Relaxed structures: amorphous SiO2/HfO2 with an oxide layer of 75% Ac and 25% Ti

Each slab has the added oxide between SiO2 below and HfO2 above. Learned potentials melted, quenched and relaxed it. DFT then relaxed only its middle, for up to 12 steps.

A slab (Ac6Hf24O109Si24Ti2), relaxed in r2SCAN:
165
Lattice="10.5 0 0 0 10.5 0 0 0 29" pbc="T T F"
O 7.79 6.24 5.011
O 10.41 6.859 5.001
O 4.939 6.402 5.063
O 6.233 4.165 5.236
O 9.533 4.225 5.341
O 2.525 7.428 5.386
O 0.733 9.463 5.372
O 2.498 0.951 5.551
O 7.831 2.153 5.633
Si 6.339 5.727 5.566
Si 9.263 5.832 5.594
O 10.414 1.648 5.658
Si 0.988 7.881 5.722
O 5.089 1.95 5.795
Si 1.001 0.464 5.999
Si 6.422 2.822 6.104
Si 9.294 2.764 6.067
Si 3.802 6.824 6.178
Si 3.625 1.691 6.463
O 2.949 3.075 6.949
O 4.55 7.909 7.143
O 3.467 5.588 7.211
O 6.349 5.993 7.173
O 9.305 6.053 7.218
O 0.857 7.606 7.324
O 0.977 0.293 7.605
O 1.061 4.887 7.561
O 7.126 8.416 7.648
O 3.947 0.714 7.696
O 9.174 3.035 7.691
O 6.599 3.22 7.691
Si 2.572 4.368 7.824
Si 5.906 7.375 7.878
Si 0.24 6.236 7.954
O 9.079 9.995 8.336
O 6.504 0.295 8.441
Si 7.905 3.385 8.668
Si 7.565 9.588 8.667
Si 0.139 9.953 8.665
Si 4.921 0.468 8.941
O 2.736 4.456 9.413
O 5.648 7.171 9.444
O 8.123 4.825 9.466
O 0.619 6.216 9.533
O 4.369 9.692 9.787
O 4.737 1.754 9.874
O 7.764 2.369 9.944
O 0.753 9.306 9.886
O 7.503 8.9 10.146
Si 1.575 5.11 10.417
Si 6.455 7.766 10.719
O 0.82 3.74 10.884
Si 8.302 5.375 11.034
O 7.101 6.47 11.421
Si 4.185 9.416 11.404
Si 4.499 1.859 11.482
Si 7.459 2.595 11.542
O 2.18 5.918 11.639
O 9.603 6.054 11.556
O 3.039 2.483 11.726
O 5.48 8.468 11.784
O 5.885 2.568 11.928
O 7.874 4.111 11.993
Ac 0.557 7.976 12.014
O 4.553 0.354 12.143
O 0.539 1.453 12.064
Si 1.45 2.804 12.081
O 2.898 8.865 12.105
O 8.319 1.561 12.408
O 9.59 9.753 12.487
Si 9.732 0.783 12.828
O 1.454 3.535 13.494
O 4.699 3.932 13.984
Ac 2.885 5.604 14.068
Ac 6.633 5.589 14.278
O 9.875 1.091 14.405
O 4.846 7.04 14.408
O 1.126 7.39 14.515
O 5.893 1.435 14.85
Ac 4.647 9.738 14.788
O 3.432 1.394 15.247
O 8.143 7.127 15.233
Ti 4.698 2.792 15.363
Ac 1.229 2.241 15.611
Ac 7.987 1.741 15.786
O 6.981 9.438 16.049
O 9.704 3.599 16.13
O 6.337 3.836 16.104
O 3.013 4.034 16.076
Ti 1.05 7.946 16.182
Si 8.227 8.359 16.19
O 2.611 9.041 16.201
O 9.789 8.949 16.295
O 1.195 6.429 17.231
O 0.655 0.763 17.719
O 4.75 0.209 17.759
O 4.626 2.899 17.872
O 4.725 5.496 17.901
O 8.036 5.455 17.866
O 8.048 8.129 17.857
O 8.149 0.263 17.973
O 8.038 2.895 18.016
O 1.162 3.412 18.05
Hf 9.666 4.205 17.988
O 4.746 8.229 17.955
Hf 3.064 4.28 18.075
Hf 6.361 4.28 18.167
O 1.149 8.704 18.227
Hf 3.097 9.476 18.171
Hf 6.384 9.551 18.264
Hf 9.91 9.764 18.396
O 2.79 0.569 19.412
Hf 4.602 1.625 19.433
Hf 1.083 1.841 19.424
O 10.013 5.805 19.387
Hf 1.135 6.999 19.378
O 2.77 5.808 19.458
Hf 8.146 6.805 19.458
Hf 4.664 6.851 19.452
Hf 8.096 1.627 19.567
O 6.339 0.487 19.724
O 6.404 5.751 19.743
O 9.812 3.072 19.845
O 9.891 0.561 19.913
O 2.95 3.046 19.874
O 6.325 3.03 19.893
O 2.997 8.297 19.886
O 6.451 8.288 19.892
O 9.78 8.301 19.898
O 1.131 1.9 21.568
O 4.629 1.899 21.567
O 8.13 1.899 21.569
O 1.128 7.149 21.569
O 4.63 7.15 21.571
O 8.13 7.15 21.571
O 1.133 4.425 21.761
O 4.63 4.424 21.764
O 8.131 4.423 21.767
O 1.131 9.675 21.764
O 4.633 9.674 21.763
O 8.13 9.674 21.768
Hf 2.881 3.31 22.052
Hf 6.379 3.311 22.052
Hf 9.882 3.311 22.052
Hf 2.88 8.562 22.053
Hf 6.38 8.56 22.057
Hf 9.881 8.56 22.055
Hf 1.132 0.647 23.151
Hf 4.631 0.645 23.151
Hf 8.13 0.646 23.152
Hf 1.132 5.895 23.151
Hf 4.63 5.895 23.153
Hf 8.132 5.895 23.153
O 2.88 1.939 23.524
O 6.376 1.937 23.523
O 9.881 1.937 23.522
O 2.877 7.189 23.523
O 6.38 7.188 23.528
O 9.881 7.185 23.526
O 2.881 4.748 23.58
O 6.379 4.749 23.577
O 9.884 4.745 23.577
O 2.882 9.998 23.577
O 6.38 9.998 23.582
O 9.881 9.998 23.578

A slab (Ac6Hf24O109Si24Ti2), relaxed in r2SCAN:
165
Lattice="10.5 0 0 0 10.5 0 0 0 30" pbc="T T F"
O 7.074 5.351 5.439
O 8.519 3.264 5.51
O 4.987 6.878 5.599
O 9.658 9.838 5.631
O 0.181 1.954 5.778
O 0.359 4.674 5.791
O 10.15 7.222 5.802
O 5.812 2.971 5.877
O 3.707 4.437 5.914
O 2.232 6.563 5.869
O 7.643 7.976 5.88
Si 7.146 3.866 6.108
Si 6.57 6.749 6.089
Si 9.993 3.36 6.202
Si 3.713 6.039 6.262
Si 9.18 8.419 6.306
Si 0.029 0.477 6.43
Si 0.732 6.16 6.37
O 3.584 1.677 6.522
Si 4.358 3.107 6.611
O 1.559 10.446 6.638
Si 2.772 0.63 7.481
O 7.267 3.893 7.732
O 6.54 6.491 7.678
O 9.819 3.483 7.813
O 9.779 0.637 7.875
O 3.912 6.239 7.866
O 9.44 8.628 7.925
O 0.684 6.24 8.001
O 3.672 9.899 8.082
O 4.418 3.445 8.181
O 2.139 1.494 8.709
Si 8.556 4.02 8.687
Si 5.299 6.483 8.69
O 8.817 5.601 9.01
Si 9.726 9.904 8.951
O 5.245 8.001 9.268
Si 4.614 9.472 9.347
Si 10.34 6.023 9.406
O 5.705 0.135 9.644
O 0.636 10.083 9.749
Si 4.736 3.799 9.767
O 5.423 5.319 9.79
O 8.457 9.828 9.921
Si 1.332 1.037 10.031
O 8.523 3.26 10.08
O 5.898 2.717 10.227
O 10.466 7.37 10.313
O 0.238 4.755 10.423
O 0.272 2.121 10.463
O 3.737 9.345 10.733
Si 6.021 1.242 10.824
O 3.568 3.788 10.844
Si 9.917 3.402 10.898
O 2.291 0.934 11.339
Si 8.197 9.946 11.524
O 7.431 0.895 11.57
Si 3.538 0.032 11.834
O 4.811 1.03 11.924
Si 10.205 7.835 11.873
O 9.7 9.461 12.063
O 8.898 6.95 12.333
O 7.195 8.916 12.279
O 9.514 3.268 12.427
O 1.066 7.834 12.714
Ac 3.53 7.426 13.071
Ac 3.006 3.23 13.202
O 3.205 9.837 13.208
Si 7.725 7.67 13.268
O 0.905 2.067 13.71
O 6.398 6.879 13.72
Si 9.837 2.428 13.801
O 9.152 1.001 14.21
O 3.036 5.516 14.437
Ac 0.957 10.047 14.353
O 5.158 3.186 14.475
O 8.685 8.251 14.472
O 9.308 3.495 14.889
O 3.141 1.656 15.119
O 2.569 8.168 15.185
Si 4.558 2.183 15.649
Ac 5.937 5.262 15.716
O 5.55 0.984 16.071
O 0.388 5.968 16.208
Hf 2.358 6.471 16.151
O 8.188 6.164 16.276
Ti 9 7.828 16.269
Ac 7.882 1.057 16.374
Hf 9.524 4.564 16.513
O 0.126 8.94 16.518
O 4.269 6.648 16.751
O 7.759 9.038 16.765
O 4.424 3.325 16.882
O 7.639 3.53 17.051
O 0.201 3.118 17.318
Ac 4.258 9.034 17.638
O 2.046 7.669 18.014
Ti 0.638 8.842 18.341
O 9.342 7.662 18.351
O 6.316 0.011 18.484
O 2.379 5.159 18.451
O 6.101 7.859 18.55
O 1.984 10.221 18.467
O 5.888 5.222 18.557
O 9.416 10.311 18.551
Hf 4.141 4.025 18.729
O 9.38 4.85 18.731
Hf 7.732 8.965 18.887
Hf 0.897 3.76 18.999
Hf 7.419 3.901 19.009
O 2.734 2.648 19.217
O 5.588 2.836 19.509
O 7.974 2.133 19.713
Hf 2.371 6.593 20.027
O 4.025 7.677 20.025
Hf 2.252 0.889 20.095
Hf 6.044 1.024 20.131
Hf 9.432 6.438 20.104
Hf 5.812 6.615 20.107
O 0.627 7.666 20.073
Hf 9.484 0.892 20.205
O 0.478 2.213 20.156
O 7.738 7.57 20.409
O 4.166 0.212 20.459
O 0.695 5.13 20.597
O 4.107 5.147 20.556
O 7.624 5.087 20.637
O 0.649 10.248 20.7
O 7.684 10.255 20.659
O 2.401 1.032 22.272
O 5.906 1.029 22.271
O 9.403 1.032 22.275
O 2.4 6.283 22.273
O 5.905 6.279 22.269
O 9.406 6.28 22.269
O 2.404 3.753 22.468
O 5.904 3.752 22.462
O 9.405 3.752 22.47
O 2.403 9.005 22.47
O 5.905 9.001 22.465
O 9.403 9.003 22.465
Hf 0.655 4.868 22.757
Hf 4.154 4.867 22.753
Hf 7.655 4.866 22.751
Hf 0.652 10.119 22.757
Hf 4.155 10.117 22.754
Hf 7.654 10.119 22.756
Hf 2.404 2.28 23.857
Hf 5.904 2.281 23.854
Hf 9.403 2.281 23.861
Hf 2.403 7.531 23.858
Hf 5.904 7.529 23.854
Hf 9.403 7.53 23.855
O 0.654 0.986 24.232
O 4.153 0.984 24.226
O 7.654 0.986 24.231
O 0.652 6.236 24.232
O 4.156 6.234 24.227
O 7.655 6.235 24.224
O 0.654 3.429 24.284
O 4.155 3.426 24.28
O 7.65 3.429 24.282
O 0.651 8.678 24.282
O 4.155 8.676 24.281
O 7.653 8.677 24.282

A slab (Ac6Hf24O109Si24Ti2), relaxed in r2SCAN:
165
Lattice="10.5 0 0 0 10.5 0 0 0 30" pbc="T T F"
O 1.726 0.815 5.463
O 8.563 4.352 5.517
O 8.873 7.211 5.596
O 9.904 9.843 5.584
O 4.494 1.259 5.662
O 7.326 1.817 5.787
O 9.898 2.016 5.821
O 2.766 3.223 5.844
Si 0.227 0.651 6.125
O 5.592 3.574 6.068
O 6.58 5.995 6.125
Si 2.967 1.622 6.155
Si 8.563 2.838 6.202
Si 8.208 5.837 6.173
Si 5.797 2.002 6.33
O 1.761 5.754 6.349
Si 9.53 8.482 6.412
Si 2.728 4.519 6.798
Si 5.654 4.928 6.934
O 0.451 7.987 6.966
O 4.114 5.325 7.059
Si 1.43 6.865 7.5
O 8.553 8.902 7.625
O 0.432 0.506 7.741
O 2.876 1.287 7.75
O 8.64 5.703 7.744
O 8.455 3.114 7.816
O 5.712 1.647 7.901
O 2.737 7.598 8.13
O 4.403 9.621 8.143
O 2.188 3.916 8.213
O 6.353 4.644 8.38
Si 7.969 4.474 8.59
Si 1.719 0.686 8.725
Si 5.326 0.318 8.756
O 0.811 6.047 8.752
Si 3.307 8.785 9.01
O 6.681 10.021 9.043
Si 8.082 9.222 9.123
Si 1.285 4.636 9.332
O 2.066 9.752 9.331
O 0.048 3.635 9.748
O 7.63 7.766 9.791
O 4.541 0.826 10.086
O 1.57 1.575 10.065
O 9.194 9.852 10.136
O 8.117 4.457 10.173
O 3.867 8.186 10.383
O 2.093 4.251 10.733
Si 1.104 2.913 10.809
Si 7.34 7.619 11.357
Si 4.841 0.825 11.667
Si 7.774 4.609 11.731
Si 9.222 10.029 11.813
O 6.374 1.34 11.882
O 5.825 7.669 11.922
Si 4.289 8.296 11.94
O 8.983 1.159 11.956
O 7.874 6.219 12.029
O 6.303 4.04 12.145
O 8.008 8.891 12.134
O 0.67 2.614 12.317
O 4.486 9.898 12.304
O 4.263 2.118 12.578
O 8.843 3.768 12.604
Si 9.621 2.345 12.846
Si 5.887 2.617 12.827
O 10.361 9.681 12.857
O 3.449 7.558 13.034
O 6.376 2.448 14.323
O 9.813 2.107 14.407
Ac 6.975 7.985 14.495
O 7.692 10.376 14.523
Ac 2.567 2.459 15.115
O 4.01 4.343 15.109
Ac 2.667 6.608 15.127
O 2.464 10.391 15.237
O 9.133 6.132 15.297
Ac 10.223 10.238 15.325
Ti 6.412 0.81 15.385
O 5.401 6.667 15.649
O 5.517 9.576 15.686
O 4.51 1.352 16.109
O 1.214 4.575 16.246
Ac 9.316 3.757 16.255
O 0.535 7.802 16.393
O 8.545 8.448 16.368
Ti 3.784 10.118 16.403
Si 9.526 7.121 16.506
Hf 5.134 5.015 16.581
O 0.757 1.542 16.668
O 7.37 1.348 16.802
O 3.164 8.283 16.812
O 7.069 4.513 17.047
O 3.414 5.61 17.453
O 9.169 6.418 17.938
Hf 1.799 4.726 18.23
Hf 1.729 8.448 18.182
O 2.743 10.385 18.156
O 2.705 2.872 18.345
Ac 6.854 8.383 18.301
O 0.111 3.338 18.445
O 0.233 9.913 18.411
O 5.267 10.253 18.408
Hf 1.328 1.362 18.573
O 5.355 3.163 18.563
O 5.675 6.248 18.593
Hf 6.542 1.375 18.67
O 1.105 6.587 18.749
Hf 6.86 4.596 19.081
O 7.905 2.788 19.238
O 7.906 0.044 19.264
O 3.131 8.219 19.688
O 3.092 4.867 20.009
Hf 9.905 6.602 19.969
O 8.531 8.116 19.959
Hf 4.085 10.081 20.042
Hf 3.983 3.002 20.077
O 8.459 5.079 20.149
Hf 4.288 6.535 20.09
Hf 9.568 9.856 20.097
Hf 9.606 3.304 20.158
O 2.883 1.251 20.294
O 0.041 1.356 20.346
O 5.489 1.329 20.514
O 5.485 8.328 20.535
O 0.42 4.813 20.588
O 5.56 4.761 20.639
O 0.455 8.346 20.579
O 4.403 3.067 22.202
O 9.653 3.067 22.196
O 4.401 6.569 22.202
O 9.651 6.568 22.197
O 4.4 10.067 22.203
O 9.651 10.066 22.197
O 1.682 3.067 22.395
O 6.93 3.068 22.399
O 1.68 6.567 22.396
O 6.928 6.57 22.4
O 1.679 10.068 22.396
O 6.928 10.068 22.399
Hf 0.568 1.318 22.68
Hf 5.817 1.319 22.688
Hf 0.569 4.816 22.68
Hf 5.819 4.818 22.686
Hf 0.567 8.317 22.68
Hf 5.815 8.319 22.689
Hf 3.154 3.066 23.786
Hf 8.406 3.067 23.784
Hf 3.151 6.566 23.786
Hf 8.404 6.568 23.783
Hf 3.151 10.067 23.787
Hf 8.404 10.067 23.784
O 2.006 1.318 24.209
O 4.448 1.317 24.159
O 7.259 1.318 24.212
O 9.699 1.318 24.151
O 2.007 4.817 24.21
O 4.448 4.817 24.156
O 7.26 4.82 24.211
O 9.7 4.815 24.151
O 2.006 8.317 24.208
O 4.447 8.317 24.161
O 7.259 8.319 24.212
O 9.699 8.318 24.154

A slab (Ac6Hf24O109Si24Ti2), relaxed in r2SCAN:
165
Lattice="10.5 0 0 0 10.5 0 0 0 30" pbc="T T F"
O 9.453 1.031 5.462
O 2.692 1.472 5.474
O 0.976 9.902 5.454
O 3.424 9.337 5.647
O 3.265 4.152 5.697
O 4.354 6.725 5.72
O 9.105 8.671 5.66
O 8.498 3.562 5.843
Si 9.963 10.041 5.973
O 0.69 3.065 6.092
O 5.934 4.643 6.132
Si 2.359 10.477 6.069
Si 2.338 2.895 6.224
O 8.193 6.123 6.187
Si 9.647 2.476 6.257
Si 4.397 5.188 6.335
Si 4.208 8.184 6.467
Si 7.524 4.675 6.572
O 5.645 8.907 6.745
Si 8.807 7.499 6.794
O 9.979 10.101 7.595
O 2.252 0.192 7.701
O 10.143 7.243 7.657
O 9.347 2.107 7.82
O 2.799 2.696 7.781
O 3.351 7.867 7.82
O 7.481 0.161 7.947
O 3.961 5.355 7.903
O 7.769 8.031 7.9
Si 6.704 9.219 7.93
O 7.533 4.379 8.158
Si 9.003 0.622 8.377
Si 2.952 1.328 8.646
Si 3.072 6.487 8.655
O 1.5 6.109 8.789
O 4.458 0.77 8.909
Si 0.001 6.603 9.166
O 5.995 9.352 9.443
O 9.222 5.659 9.569
Si 7.945 4.66 9.666
O 9.312 0.457 9.92
Si 5.492 0.297 10.028
O 2.4 1.592 10.138
O 3.724 6.661 10.114
O 6.688 1.359 10.311
O 8.417 3.331 10.449
O 6.524 5.077 10.409
O 0.293 7.247 10.666
O 4.296 3.248 10.903
Si 7.478 2.347 11.334
O 4.538 0.519 11.362
Si 3.459 1.884 11.364
Si 5.461 4.277 11.423
Si 9.157 0.039 11.466
Si 3.932 6.837 11.705
O 8.269 9.267 11.742
O 4.811 8.097 12.149
O 0.063 0.199 12.225
O 8.453 1.412 12.212
O 6.474 3.266 12.226
O 4.754 5.492 12.232
Si 0.791 6.883 12.2
O 2.425 6.962 12.326
O 2.834 1.749 12.792
O 0.333 5.456 12.834
Ac 7.078 7.858 13.183
O 0.186 8.004 13.191
Ac 3.675 10.004 13.617
Hf 10.196 1.316 13.837
O 10.092 3.275 14.097
Si 10.064 4.917 14.217
O 6.219 10.018 14.206
O 8.612 5.674 14.294
O 0.983 0.004 14.727
O 8.619 0.636 14.736
Ti 0.319 8.769 14.857
O 4.105 7.859 15.014
O 6.314 1.988 15.116
Si 7.033 0.539 15.187
O 3.84 4.072 15.228
O 3.543 1.036 15.503
O 6.685 7.735 15.59
Ti 4.589 2.516 15.665
O 0.275 5.227 15.676
O 9.289 8.581 15.838
O 1.556 8.105 15.862
Si 5.205 8.049 16.172
Ac 2.81 5.887 16.293
Ac 8.31 6.354 16.674
O 7.238 0.04 16.786
O 4.876 9.438 16.974
O 10.368 0.671 17.157
O 4.976 6.845 17.259
Ac 2.36 10.304 17.251
O 4.814 2.642 17.423
Hf 9.032 9.86 17.466
Ac 0.162 3.134 17.956
O 9.572 8.074 18.446
O 1.907 1.79 18.568
O 1.649 5.143 18.618
O 9.495 5.264 18.584
O 1.898 8.066 18.702
O 7.015 8.283 18.651
Hf 5.774 10.108 18.697
O 4.307 4.958 18.829
O 6.878 4.965 18.788
O 6.667 1.505 18.964
Hf 5.547 3.317 19.104
O 4.081 0.49 19.232
Hf 0.381 6.705 19.213
Hf 5.439 6.667 19.277
O 8.956 10.316 19.519
O 4.674 8.572 19.567
O 9.197 2.983 19.892
Hf 2.724 1.504 20.343
Hf 2.88 4.816 20.319
Hf 8.283 4.889 20.291
Hf 8.205 8.38 20.286
Hf 8.015 1.422 20.399
Hf 2.899 8.32 20.415
O 4.098 3.06 20.455
O 4.02 6.524 20.709
O 9.397 6.704 20.658
O 1.57 3.227 20.85
O 6.883 6.679 20.788
O 1.892 10.13 20.822
O 6.83 10.062 20.81
O 6.87 3.264 20.855
O 1.557 6.638 20.867
O 2.785 1.408 22.492
O 8.036 1.408 22.493
O 2.785 4.902 22.49
O 8.035 4.904 22.494
O 2.784 8.407 22.487
O 8.033 8.406 22.492
O 0.258 1.411 22.688
O 5.507 1.403 22.681
O 0.256 4.906 22.686
O 5.507 4.9 22.686
O 0.256 8.407 22.688
O 5.506 8.402 22.684
Hf 1.375 3.159 22.976
Hf 6.625 3.152 22.974
Hf 1.37 6.656 22.971
Hf 6.621 6.652 22.975
Hf 1.372 10.158 22.974
Hf 6.623 10.153 22.974
Hf 4.039 1.402 24.075
Hf 9.288 1.407 24.079
Hf 4.036 4.9 24.075
Hf 9.287 4.905 24.078
Hf 4.034 8.401 24.073
Hf 9.284 8.405 24.078
O 2.74 6.657 24.443
O 7.99 6.659 24.45
O 2.741 10.153 24.447
O 7.991 10.156 24.45
O 5.186 3.149 24.5
O 2.744 3.156 24.451
O 7.993 3.156 24.451
O 10.436 3.159 24.504
O 5.181 6.65 24.499
O 10.432 6.655 24.5
O 5.183 10.152 24.497
O 10.433 10.157 24.499

A slab (Ac6Hf24O109Si24Ti2), relaxed in r2SCAN:
165
Lattice="10.5 0 0 0 10.5 0 0 0 30" pbc="T T F"
O 9.097 1.572 5.451
O 8.231 4.339 5.539
O 7.171 6.848 5.541
O 8.261 9.441 5.596
O 0.413 10.182 5.84
Si 9.341 0.075 6.102
Si 8.939 3.014 6.242
O 5.529 4.785 6.211
Si 7.1 5.345 6.221
Si 7.196 8.347 6.228
O 5.653 8.899 6.246
O 3.192 10.084 6.192
O 5.599 0.946 6.425
O 2.897 3.779 6.664
O 10.487 3.394 6.753
Si 4.717 10.113 6.811
Si 1.708 10.411 6.823
O 1.726 1.472 7.262
O 7.702 2.66 7.266
Si 1.526 3.075 7.327
Si 4.393 4.19 7.269
Si 6.295 1.896 7.563
O 9.164 0.213 7.719
O 7.541 5.536 7.781
O 7.702 8.119 7.758
O 5.116 2.912 7.965
O 1.435 9.415 8.08
O 4.487 10.1 8.421
O 4.138 5.215 8.502
Si 7.386 6.855 8.724
O 6.744 0.899 8.755
O 1.603 3.578 8.861
Si 8.28 0.438 9.04
O 5.848 6.997 9.223
Si 1.625 9.311 9.703
Si 4.686 6.002 9.771
O 9.048 1.527 9.941
O 8.322 6.648 10.031
O 8.093 9.64 10.015
Si 4.322 10.291 9.992
O 1.034 7.896 10.229
O 3.647 1.25 10.339
Si 0.954 3.923 10.294
O 9.841 3.948 10.273
O 3.133 9.253 10.286
O 1.104 0.199 10.442
O 3.461 6.781 10.421
O 7.255 3.316 10.634
O 5.21 4.942 10.839
Si 8.785 2.837 10.856
O 1.392 5.332 10.94
O 5.587 9.966 10.903
Si 2.221 1.247 11.148
Si 1.986 6.834 11.058
O 1.51 2.706 11.219
Si 7.091 9.507 11.299
Si 6.326 4.159 11.686
Si 8.113 6.712 11.667
O 7.087 7.98 11.847
O 7.359 5.338 12.242
O 9.137 2.62 12.407
O 7.607 10.454 12.493
O 9.387 6.749 12.617
O 2.132 7.361 12.573
O 2.422 0.814 12.667
O 5.686 3.303 12.847
Ac 10.397 0.554 13.328
Ac 9.419 4.647 13.945
Ac 4.435 1.699 14.047
O 5.067 9.568 14.038
Si 1.79 7.339 14.153
Ti 7.133 10.1 14.325
O 0.325 2.67 14.481
O 1.13 5.919 14.561
O 0.905 8.614 14.649
O 8.896 10.001 14.782
O 6.581 1.079 14.983
O 3.209 7.506 15.101
O 2.888 3.388 15.169
O 6.89 8.371 15.347
O 2.057 0.974 15.447
Ti 5.088 8.408 15.359
Si 1.553 2.505 15.511
O 7.842 5.296 15.854
Ac 9.24 8.013 16.157
Ac 2.633 5.336 16.565
Ac 2.181 9.495 16.688
O 4.788 9.579 16.74
O 5.389 6.197 16.794
O 1.018 3.116 16.933
Si 6.614 5.051 16.854
O 5.978 3.546 17.01
O 0.464 6.499 17.189
O 10.392 9.921 17.209
O 4.105 1.249 18.502
O 7.061 5.345 18.477
O 3.934 8.06 18.596
O 6.617 1.032 18.698
O 1.477 1.045 18.766
Hf 5.364 2.776 18.798
O 4.362 4.684 18.803
O 9.294 8.097 18.756
O 6.548 8.272 18.753
Hf 5.269 9.914 18.762
Hf 0.443 2.943 18.852
O 1.662 4.789 18.862
O 1.33 8.343 18.942
Hf 5.291 6.581 18.977
Hf 0.14 6.449 19.141
O 9.596 4.44 19.23
Hf 0.005 10.015 19.163
O 9.476 1.587 19.296
Hf 7.819 1.071 20.297
Hf 2.805 1.169 20.276
Hf 7.953 4.909 20.275
Hf 2.743 8.193 20.335
Hf 7.924 8.202 20.271
O 3.91 9.935 20.312
Hf 2.962 4.669 20.367
O 4.015 2.862 20.484
O 6.874 3.032 20.471
O 9.02 9.913 20.54
O 3.931 6.478 20.561
O 9.105 6.508 20.631
O 1.409 2.928 20.696
O 6.559 6.458 20.722
O 6.534 9.945 20.742
O 1.4 6.49 20.791
O 1.39 10.012 20.832
O 2.518 1.216 22.418
O 7.77 1.224 22.424
O 2.52 4.72 22.419
O 7.771 4.714 22.424
O 2.52 8.218 22.423
O 7.769 8.219 22.424
O 5.242 1.22 22.614
O 10.491 1.218 22.613
O 5.242 4.718 22.617
O 10.493 4.72 22.616
O 5.243 8.218 22.618
O 10.491 8.219 22.617
Hf 1.107 2.969 22.9
Hf 6.36 2.969 22.91
Hf 1.108 6.47 22.905
Hf 6.357 6.467 22.907
Hf 1.107 9.969 22.904
Hf 6.357 9.97 22.905
Hf 3.771 1.217 24.003
Hf 9.023 1.218 24.008
Hf 3.77 4.716 24.006
Hf 9.023 4.717 24.009
Hf 3.772 8.217 24.007
Hf 9.022 8.218 24.007
O 2.477 2.969 24.373
O 4.918 2.966 24.432
O 7.728 2.971 24.387
O 10.171 2.967 24.428
O 2.477 6.469 24.38
O 4.918 6.467 24.431
O 7.728 6.47 24.38
O 10.169 6.468 24.431
O 2.477 9.973 24.378
O 4.918 9.968 24.429
O 7.727 9.972 24.378
O 10.169 9.969 24.431
